Relaxed crystal structures

Cu3SiS4 (I-42m), relaxed in r2SCAN:
{"group": "I-42m", "cell": {"a": 5.185, "c": 10.358}, "sites": [["Cu", "2a", 0, 0, 0], ["Cu", "4d", 0, 0.5, 0.25], ["Si", "2b", 0, 0, 0.5], ["S", "8i", 0.2384, 0.2384, 0.3792]]}

ZrCuSiAs (P4/nmm), relaxed in r2SCAN:
{"group": "P4/nmm", "origin": 2, "cell": {"a": 3.651, "c": 9.69}, "sites": [["Zr", "2c", 0.25, 0.25, 0.2215], ["Cu", "2b", 0.75, 0.25, 0.5], ["Si", "2a", 0.75, 0.25, 0], ["As", "2c", 0.25, 0.25, 0.6754]]}

La2CuSiAs (P63/mmc), relaxed in r2SCAN:
{"group": "P6_3/mmc", "cell": {"a": 4.283, "c": 15.561}, "sites": [["As", "2a", 0, 0, 0], ["La", "4f", "1/3", "2/3", 0.1165], ["Cu", "2b", 0, 0, 0.25], ["Si", "2d", "1/3", "2/3", 0.75]]}

La2CuSiSe (P63/mmc), relaxed in r2SCAN:
{"group": "P6_3/mmc", "cell": {"a": 4.235, "c": 15.657}, "sites": [["Se", "2a", 0, 0, 0], ["La", "4f", "1/3", "2/3", 0.1197], ["Cu", "2b", 0, 0, 0.25], ["Si", "2d", "1/3", "2/3", 0.75]]}

Sr2LaCu2Si2S (R-3m), relaxed in r2SCAN:
{"group": "R-3m", "cell": {"a": 4.18, "c": 37.109}, "sites": [["La", "3a", 0, 0, 0], ["S", "3b", 0, 0, 0.5], ["Sr", "6c", 0, 0, 0.1189], ["Cu", "6c", 0, 0, 0.3908], ["Si", "6c", 0, 0, 0.2766]]}

Ca2YCu2Si2S (R-3m), relaxed in r2SCAN:
{"group": "R-3m", "cell": {"a": 4.038, "c": 34.56}, "sites": [["Y", "3a", 0, 0, 0], ["S", "3b", 0, 0, 0.5], ["Ca", "6c", 0, 0, 0.1192], ["Cu", "6c", 0, 0, 0.3906], ["Si", "6c", 0, 0, 0.2762]]}

Ca2YCu2Si2Se (R-3m), relaxed in r2SCAN:
{"group": "R-3m", "cell": {"a": 4.068, "c": 35.084}, "sites": [["Y", "3a", 0, 0, 0], ["Se", "3b", 0, 0, 0.5], ["Ca", "6c", 0, 0, 0.1168], ["Cu", "6c", 0, 0, 0.3895], ["Si", "6c", 0, 0, 0.2775]]}

Ca2LuCu2Si2S (R-3m), relaxed in r2SCAN:
{"group": "R-3m", "cell": {"a": 4.02, "c": 34.184}, "sites": [["Lu", "3a", 0, 0, 0], ["S", "3b", 0, 0, 0.5], ["Ca", "6c", 0, 0, 0.1185], ["Cu", "6c", 0, 0, 0.3883], ["Si", "6c", 0, 0, 0.2777]]}

SrCaYCu2Si2S (R3m), relaxed in r2SCAN:
{"group": "R3m", "cell": {"a": 4.077, "c": 35.43}, "sites": [["Y", "3a", 0, 0, 0], ["S", "3a", 0, 0, 0.4941], ["Ca", "3a", 0, 0, 0.1152], ["Sr", "3a", 0, 0, 0.8789], ["Cu", "3a", 0, 0, 0.3885], ["Cu", "3a", 0, 0, 0.6117], ["Si", "3a", 0, 0, 0.2775], ["Si", "3a", 0, 0, 0.7214]]}

Ca2YCu2Si2S (R-3m), relaxed in r2SCAN:
{"group": "R-3m", "cell": {"a": 4.011, "c": 35.22}, "sites": [["Y", "3a", 0, 0, 0], ["S", "3b", 0, 0, 0.5], ["Ca", "6c", 0, 0, 0.1188], ["Si", "6c", 0, 0, 0.3893], ["Cu", "6c", 0, 0, 0.2757]]}

Ca2YCu2Si2S (P21/m), relaxed in r2SCAN:
{"group": "P2_1/m", "cell": {"a": 7.063, "b": 4.034, "c": 11.668, "beta": 101.55}, "sites": [["Y", "2e", 0.2508, 0.25, -0.0049], ["Si", "2e", 0.1363, 0.75, 0.1678], ["Si", "2e", 0.4722, 0.75, 0.1727], ["Cu", "2e", 0.9798, 0.25, 0.1686], ["Cu", "2e", 0.632, 0.25, 0.1696], ["Ca", "2e", 0.8696, 0.75, 0.3529], ["Ca", "2e", 0.3677, 0.25, 0.359], ["S", "2e", 0.2488, 0.75, 0.5059]]}

Ca2YCu2Si2S (P63/mmc), relaxed in r2SCAN:
{"group": "P6_3/mmc", "cell": {"a": 4.021, "c": 23.282}, "sites": [["S", "2a", 0, 0, 0], ["Ca", "4f", "1/3", "2/3", 0.0707], ["Y", "2c", "1/3", "2/3", 0.25], ["Cu", "4e", 0, 0, 0.1647], ["Si", "4f", "1/3", "2/3", 0.6633]]}
